Relaxed structures from a DFT study of the reaction SiH3CH3(g) → SiH3* + CH3* (dissociative adsorption) at two neighbouring top atoms (bare Si and bare Si) on otherwise H-covered Si(111)

They can include metastable forms and reference structures, such as a clean host or a free molecule. Learned potentials proposed many of the starting structures, and made any amorphous part.

A slab (CH22Si73), relaxed in r2SCAN+rVV10 with the first 27 atoms held:
96
Lattice="11.5311 0 0 -5.7655 9.9862 0 0 0 30" pbc="T T F"
H 0 0 6
H 3.844 0 6
H 7.687 0 6
H -1.922 3.329 6
H 1.922 3.329 6
H 5.765 3.329 6
H -3.844 6.657 6
H 0 6.657 6
H 3.844 6.657 6
Si 0 0 7.49
Si 3.844 0 7.49
Si 7.687 0 7.49
Si -1.922 3.329 7.49
Si 1.922 3.329 7.49
Si 5.765 3.329 7.49
Si -3.844 6.657 7.49
Si 0 6.657 7.49
Si 3.844 6.657 7.49
Si 0 2.219 8.275
Si 3.844 2.219 8.275
Si 7.687 2.219 8.275
Si -1.922 5.548 8.275
Si 1.922 5.548 8.275
Si 5.766 5.548 8.275
Si -3.844 8.877 8.275
Si 0 8.877 8.275
Si 3.844 8.877 8.275
Si 0.001 2.221 10.625
Si 3.845 2.221 10.625
Si 7.687 2.22 10.623
Si -1.921 5.549 10.624
Si 1.923 5.549 10.625
Si 5.764 5.546 10.625
Si -3.843 8.874 10.624
Si 0.002 8.876 10.625
Si 3.842 8.875 10.624
Si 1.924 1.108 11.405
Si 5.767 1.109 11.41
Si 9.609 1.11 11.405
Si 0.001 4.44 11.41
Si 3.843 4.438 11.416
Si 7.69 4.438 11.409
Si -1.92 7.767 11.411
Si 1.923 7.766 11.416
Si 5.765 7.765 11.408
Si 1.931 1.114 13.757
Si 5.77 1.111 13.763
Si 9.603 1.108 13.759
Si 3.844 4.448 13.771
Si 7.681 4.443 13.763
Si 0.009 4.453 13.763
Si 5.752 7.746 13.76
Si -1.909 7.76 13.763
Si 1.925 7.757 13.768
Si -1.915 3.333 14.53
Si -3.841 6.665 14.541
Si -5.761 9.979 14.506
Si -1.917 9.981 14.537
Si 1.922 9.979 14.55
Si 1.92 3.329 14.553
Si 5.764 3.329 14.555
Si 0.008 6.661 14.583
Si 3.837 6.655 14.596
Si 3.865 0 16.884
Si 5.769 3.343 16.91
Si 9.578 3.366 16.899
Si 1.982 3.487 16.92
Si 0.111 6.606 16.936
Si 7.681 6.65 16.89
Si 5.762 9.927 16.864
Si 1.921 9.976 16.902
Si 3.746 6.594 16.956
Si 0.052 2.234 17.322
Si 3.837 2.221 17.64
Si -1.889 5.597 17.645
Si -3.82 8.875 17.639
Si 7.684 2.206 17.661
Si 5.744 5.568 17.665
Si 0.005 8.845 17.656
Si 3.831 8.842 17.658
Si 1.915 5.557 18.059
H 0.135 2.07 19.056
H 3.85 2.21 19.138
H -1.948 5.576 19.14
H -3.854 8.896 19.138
H 7.711 2.221 19.16
H 5.79 5.548 19.161
H -0.001 8.89 19.152
H 3.869 8.909 19.154
H -0.915 3.779 20.388
Si -0.093 2.563 20.518
H 2.105 3.613 20.75
H 10.659 1.436 21.078
H 2.175 1.898 21.212
C 1.578 2.809 21.267
H 1.463 3.085 22.318

A slab (CH22Si73), relaxed in r2SCAN+rVV10 with the first 27 atoms held:
96
Lattice="11.5311 0 0 -5.7655 9.9862 0 0 0 30" pbc="T T F"
H 0 0 6
H 3.844 0 6
H 7.687 0 6
H -1.922 3.329 6
H 1.922 3.329 6
H 5.765 3.329 6
H -3.844 6.657 6
H 0 6.657 6
H 3.844 6.657 6
Si 0 0 7.49
Si 3.844 0 7.49
Si 7.687 0 7.49
Si -1.922 3.329 7.49
Si 1.922 3.329 7.49
Si 5.765 3.329 7.49
Si -3.844 6.657 7.49
Si 0 6.657 7.49
Si 3.844 6.657 7.49
Si 0 2.219 8.275
Si 3.844 2.219 8.275
Si 7.687 2.219 8.275
Si -1.922 5.548 8.275
Si 1.922 5.548 8.275
Si 5.766 5.548 8.275
Si -3.844 8.877 8.275
Si 0 8.877 8.275
Si 3.844 8.877 8.275
Si 0.001 2.22 10.627
Si 3.845 2.22 10.625
Si 7.689 2.219 10.624
Si -1.919 5.548 10.625
Si 1.923 5.548 10.626
Si 5.766 5.547 10.621
Si -3.841 8.879 10.62
Si 0.003 8.877 10.624
Si 3.845 8.878 10.625
Si 1.923 1.11 11.411
Si 5.768 1.109 11.412
Si 9.611 1.11 11.413
Si 0.002 4.439 11.418
Si 3.845 4.439 11.411
Si 7.689 4.438 11.406
Si -1.92 7.769 11.406
Si 1.924 7.767 11.414
Si 5.77 7.767 11.398
Si 5.776 7.766 13.745
Si 1.924 1.11 13.766
Si 5.769 1.11 13.765
Si 9.612 1.11 13.768
Si 0.002 4.44 13.777
Si 3.846 4.44 13.766
Si 7.688 4.44 13.758
Si -1.919 7.773 13.756
Si 1.926 7.767 13.77
Si 5.769 3.33 14.547
Si -3.837 6.659 14.54
Si 3.858 6.662 14.539
Si -5.761 9.98 14.541
Si 3.847 0.001 14.552
Si 7.691 0 14.555
Si -1.923 3.33 14.552
Si 1.925 3.328 14.556
Si -0.001 6.663 14.551
Si 3.851 0.001 16.905
Si 7.693 -0.001 16.908
Si -1.919 3.329 16.913
Si 1.934 3.324 16.923
Si 5.773 3.328 16.897
Si -3.83 6.66 16.89
Si 0.002 6.662 16.91
Si 3.866 6.665 16.896
Si -5.758 9.978 16.898
Si 0.007 2.21 17.594
Si 1.94 5.555 17.569
Si 3.859 2.218 17.676
Si 7.689 2.218 17.67
Si -1.917 5.547 17.67
Si 5.784 5.547 17.656
Si -3.836 8.874 17.664
Si 0.006 8.879 17.675
Si 3.852 8.879 17.669
H 3.869 2.218 19.172
H 7.672 2.223 19.166
H 5.798 5.55 19.152
H -1.942 5.554 19.165
H -3.847 8.874 19.159
H 0.001 8.881 19.17
H 3.859 8.871 19.165
H 1.054 3.772 20.112
H 3.611 5.513 20.422
H 0.622 6.108 20.544
Si 1.294 4.891 21.069
C 3.118 5.184 21.339
H 3.616 4.275 21.679
H 3.269 5.953 22.099
H 0.639 4.529 22.354
